Relaxed crystal structures

Ag3InCl6 (P-31c), relaxed in r2SCAN+rVV10:
{"group": "P-31c", "cell": {"a": 6.798, "c": 11.76}, "sites": [["Ag", "2a", 0, 0, 0.25], ["Ag", "4f", "1/3", "2/3", 0.5669], ["In", "2c", "1/3", "2/3", 0.25], ["Cl", "12i", 0.0449, 0.3559, 0.1228]]}

Cs2AuInCl6 (Fm-3m), relaxed in r2SCAN+rVV10:
{"group": "Fm-3m", "cell": {"a": 10.429}, "sites": [["Cs", "8c", 0.25, 0.25, 0.25], ["Au", "4b", 0.5, 0.5, 0.5], ["In", "4a", 0, 0, 0], ["Cl", "24e", 0.2432, 0, 0]]}

Cs2CuInCl6 (I4/mmm), relaxed in r2SCAN+rVV10:
{"group": "I4/mmm", "cell": {"a": 7.225, "c": 20.108}, "sites": [["Cs", "4c", 0, 0.5, 0], ["Cs", "4d", 0, 0.5, 0.25], ["In", "4e", 0, 0, 0.1313], ["Cu", "4e", 0, 0, 0.3825], ["Cl", "2a", 0, 0, 0], ["Cl", "2b", 0, 0, 0.5], ["Cl", "4e", 0, 0, 0.2581], ["Cl", "16m", 0.2475, 0.2475, 0.1254]]}

Cs2CuInCl6 (P4/mmm), relaxed in r2SCAN+rVV10:
{"group": "P4/mmm", "cell": {"a": 7.161, "c": 5.143}, "sites": [["Cs", "2e", 0, 0.5, 0.5], ["In", "1a", 0, 0, 0], ["Cu", "1c", 0.5, 0.5, 0], ["Cl", "1b", 0, 0, 0.5], ["Cl", "1d", 0.5, 0.5, 0.5], ["Cl", "4j", 0.2489, 0.2489, 0]]}

Cs2CuInCl6 (Cmcm), relaxed in r2SCAN+rVV10:
{"group": "Cmcm", "cell": {"a": 10.229, "b": 14.375, "c": 7.177}, "sites": [["Cs", "8g", 0.2436, 0.3769, 0.25], ["In", "4c", 0, 0.1365, 0.25], ["Cu", "4c", 0, 0.6071, 0.25], ["Cl", "4a", 0, 0, 0], ["Cl", "4b", 0, 0.5, 0], ["Cl", "8f", 0, 0.2535, -0.0105], ["Cl", "8g", 0.244, 0.125, 0.25]]}

Rb2CuInCl6 (Cmcm), relaxed in r2SCAN+rVV10:
{"group": "Cmcm", "cell": {"a": 10.08, "b": 14.219, "c": 7.093}, "sites": [["Rb", "8g", 0.2393, 0.3786, 0.25], ["In", "4c", 0, 0.1366, 0.25], ["Cu", "4c", 0, 0.6098, 0.25], ["Cl", "4a", 0, 0, 0], ["Cl", "4b", 0, 0.5, 0], ["Cl", "8f", 0, 0.2545, -0.0113], ["Cl", "8g", 0.2468, 0.1251, 0.25]]}

Rb2CuInCl6 (Cmc21), no spin, relaxed in r2SCAN+rVV10:
{"group": "Cmc2_1", "cell": {"a": 10.346, "b": 14.162, "c": 6.998}, "sites": [["Rb", "8b", 0.2328, 0.3762, 0.245], ["In", "4a", 0, 0.132, 0.2491], ["Cu", "4a", 0, 0.609, 0.2171], ["Cl", "4a", 0, 0.9735, 0.0591], ["Cl", "4a", 0, 0.517, 0.4836], ["Cl", "4a", 0, 0.2704, 0.4893], ["Cl", "4a", 0, 0.2343, 0.9655], ["Cl", "8b", 0.2406, 0.1242, 0.2524]]}

Rb2CuInCl6 (I4/mmm), relaxed in r2SCAN+rVV10:
{"group": "I4/mmm", "cell": {"a": 7.117, "c": 19.983}, "sites": [["Rb", "4c", 0, 0.5, 0], ["Rb", "4d", 0, 0.5, 0.25], ["In", "4e", 0, 0, 0.1313], ["Cu", "4e", 0, 0, 0.3824], ["Cl", "2a", 0, 0, 0], ["Cl", "2b", 0, 0, 0.5], ["Cl", "4e", 0, 0, 0.2574], ["Cl", "16m", 0.2497, 0.2497, 0.1253]]}

Rb2CuInCl6 (R-3m), relaxed in r2SCAN+rVV10:
{"group": "R-3m", "cell": {"a": 7.097, "c": 35.403}, "sites": [["Rb", "6c", 0, 0, 0.1247], ["Rb", "6c", 0, 0, 0.2916], ["Cu", "6c", 0, 0, 0.4119], ["In", "3a", 0, 0, 0], ["In", "3b", 0, 0, 0.5], ["Cl", "18h", 0.165, -0.165, 0.458], ["Cl", "18h", 0.1653, -0.1653, 0.6249]]}

Rb2CuInCl6 (Fmm2), relaxed in r2SCAN+rVV10:
{"group": "Fmm2", "cell": {"a": 8.816, "b": 13.899, "c": 8.767}, "sites": [["Rb", "8b", 0.25, 0.25, 0.005], ["In", "4a", 0, 0, -0.0295], ["Cu", "4a", 0, 0, 0.3724], ["Cl", "8d", 0.2845, 0, 0.011], ["Cl", "8c", 0, 0.1261, 0.197], ["Cl", "8c", 0, 0.1374, 0.7898]]}
